Relaxed crystal structures

CaV2O6 (C2/m), relaxed in HSEsol:
{"group": "C2/m", "cell": {"a": 10.392, "b": 3.606, "c": 7.088, "beta": 102.03}, "sites": [["Ca", "2a", 0, 0, 0], ["V", "4i", 0.2464, 0, 0.6742], ["O", "4i", 0.1118, 0, 0.7496], ["O", "4i", 0.2403, 0, 0.3964], ["O", "4i", 0.372, 0, 0.8614]]}

Li3Ca2SbO6 (C2/m), relaxed in HSE06:
{"group": "C2/m", "cell": {"a": 5.551, "b": 10.089, "c": 5.238, "beta": 108.13}, "sites": [["Li", "2a", 0, 0, 0], ["Li", "4g", 0, 0.377, 0], ["Ca", "4h", 0, 0.1699, 0.5], ["Sb", "2d", 0, 0.5, 0.5], ["O", "4i", 0.2716, 0, 0.7313], ["O", "8j", 0.2101, 0.3595, 0.7341]]}

Li3Ca2SbO6 (Fddd), relaxed in HSE06:
{"group": "Fddd", "origin": 2, "cell": {"a": 6.346, "b": 8.79, "c": 20.158}, "sites": [["Sb", "8a", 0.125, 0.125, 0.125], ["Ca", "16g", 0.125, 0.125, 0.2904], ["Li", "16g", 0.125, 0.125, 0.4367], ["Li", "8b", 0.125, 0.125, 0.625], ["O", "16f", 0.125, 0.3543, 0.125], ["O", "32h", 0.0963, 0.3852, 0.3049]]}

Ca4B6O13 (I-43m), relaxed in HSE06:
{"group": "I-43m", "cell": {"a": 7.885}, "sites": [["Ca", "8c", 0.1655, 0.1655, 0.1655], ["B", "12d", 0.25, 0.5, 0], ["O", "2a", 0, 0, 0], ["O", "24g", 0.1501, 0.1501, 0.4518]]}

Ca5AlTi3TaSi5O25 (P-1), relaxed in HSE06:
{"group": "P-1", "cell": {"a": 5.432, "b": 7.053, "c": 24.918, "alpha": 84.53, "beta": 85.73, "gamma": 76}, "sites": [["Ca", "2i", 0.0607, 0.3795, 0.1342], ["Ca", "2i", 0.139, 0.0084, 0.267], ["Ca", "2i", 0.2536, 0.8108, 0.5321], ["Ca", "2i", 0.345, 0.3872, 0.6663], ["Ca", "2i", 0.4603, 0.1866, 0.9348], ["Al", "2i", 0.1978, 0.9007, 0.3993], ["Ti", "1a", 0, 0, 0], ["Ti", "1c", 0, 0.5, 0], ["Ti", "2i", 0.4013, 0.8098, 0.7989], ["Ti", "2i", 0.3975, 0.3084, 0.8013], ["Ta", "2i", 0.2019, 0.3985, 0.4003], ["Si", "2i", 0.0465, 0.8853, 0.1359], ["Si", "2i", 0.1525, 0.5147, 0.2627], ["Si", "2i", 0.2522, 0.2765, 0.5378], ["Si", "2i", 0.3505, 0.9211, 0.6637], ["Si", "2i", 0.447, 0.6875, 0.9359], ["O", "2i", 0.0339, 0.1539, 0.5385], ["O", "2i", 0.0439, 0.9401, 0.823], ["O", "2i", 0.0786, 0.0638, 0.649], ["O", "2i", 0.0951, 0.4221, 0.3239], ["O", "2i", 0.0949, 0.2367, 0.9862], ["O", "2i", 0.1, 0.9827, 0.0754], ["O", "2i", 0.1006, 0.1585, 0.4128], ["O", "2i", 0.1199, 0.3384, 0.7512], ["O", "2i", 0.1582, 0.4604, 0.5766], ["O", "2i", 0.1633, 0.2471, 0.863], ["O", "2i", 0.2378, 0.5541, 0.9378], ["O", "2i", 0.2419, 0.3368, 0.2231], ["O", "2i", 0.2782, 0.4562, 0.0498], ["O", "2i", 0.2959, 0.6416, 0.387], ["O", "2i", 0.3025, 0.5641, 0.8133], ["O", "2i", 0.3, 0.8231, 0.7245], ["O", "2i", 0.3046, 0.3739, 0.4765], ["O", "2i", 0.321, 0.7407, 0.1499], ["O", "2i", 0.3569, 0.863, 0.9768], ["O", "2i", 0.3646, 0.6445, 0.2622], ["O", "2i", 0.431, 0.9551, 0.338], ["O", "2i", 0.4429, 0.7396, 0.6236], ["O", "2i", 0.4756, 0.8645, 0.448], ["O", "2i", 0.4987, 0.7827, 0.8752], ["O", "2i", 0.5011, 0.963, 0.2135]]}
